Relaxed structures: I4/mmm Rb2CaH4(001) on Fm-3m KCl(100)

1 cell of Rb2CaH4(001) on 1 of KCl(100), with [100] along [011]; the film is strained by −1.0% and −1.0% in the plane and +0.5% along its normal. The learned potential PET-MAD placed the film on the substrate, for up to three pairs of terminations. DFT then relaxed up to 6 Å on each side of the interface, with the rest of the substrate held and the rest of the film rigid, and the same atoms of each slab alone.

The interface (3 Ca, 6 Cl, 12 H, 6 K and 6 Rb atoms), relaxed in r2SCAN+rVV10:
33
Lattice="4.4126 0 0 0 4.4126 0 0 0 51.2" pbc="T T F"
Cl 4.41 0.002 6.63
K 2.205 2.208 6.656
K 0.007 0.005 9.748
Cl 2.209 2.209 9.748
Cl 0 0 12.872
K 2.206 2.206 12.872
K 0 0 15.993
Cl 2.206 2.206 15.993
Cl 4.399 0.003 19.122
K 2.192 2.209 19.102
Cl 2.19 2.195 22.182
K 4.397 4.401 22.283
H 4.379 4.405 25.178
Rb 2.171 2.2 25.376
H 4.372 2.2 27.519
H 2.169 4.407 27.518
Ca 4.375 4.407 27.514
Rb 2.168 2.2 29.694
H 4.375 4.406 29.818
H 2.168 2.2 32.585
Rb 4.375 4.406 32.709
Ca 2.168 2.2 34.898
H 4.375 2.2 34.898
H 2.168 4.406 34.898
Rb 4.375 4.406 37.087
H 2.168 2.2 37.211
H 4.375 4.406 39.978
Rb 2.168 2.2 40.102
H 4.379 2.202 42.264
H 2.166 4.408 42.266
Ca 4.373 4.407 42.283
Rb 2.168 2.195 44.492
H 4.377 4.399 44.58

The strained slab of I4/mmm Rb2CaH4(001) alone (3 Ca, 12 H and 6 Rb atoms), relaxed in r2SCAN+rVV10:
21
Lattice="4.4126 0 0 0 4.4126 0 0 0 33.6" pbc="T T F"
H 4.373 4.396 7.117
Rb 2.172 2.196 7.21
H 4.374 2.202 9.436
H 2.165 4.407 9.435
Ca 4.372 4.408 9.416
Rb 2.167 2.201 11.597
H 4.373 4.407 11.721
H 2.167 2.201 14.488
Rb 4.373 4.407 14.612
Ca 2.167 2.201 16.801
H 4.373 2.201 16.801
H 2.167 4.407 16.801
Rb 4.373 4.407 18.99
H 2.167 2.201 19.114
H 4.373 4.407 21.881
Rb 2.167 2.201 22.005
H 4.378 2.202 24.167
H 2.164 4.409 24.169
Ca 4.372 4.408 24.186
Rb 2.167 2.196 26.395
H 4.375 4.4 26.483
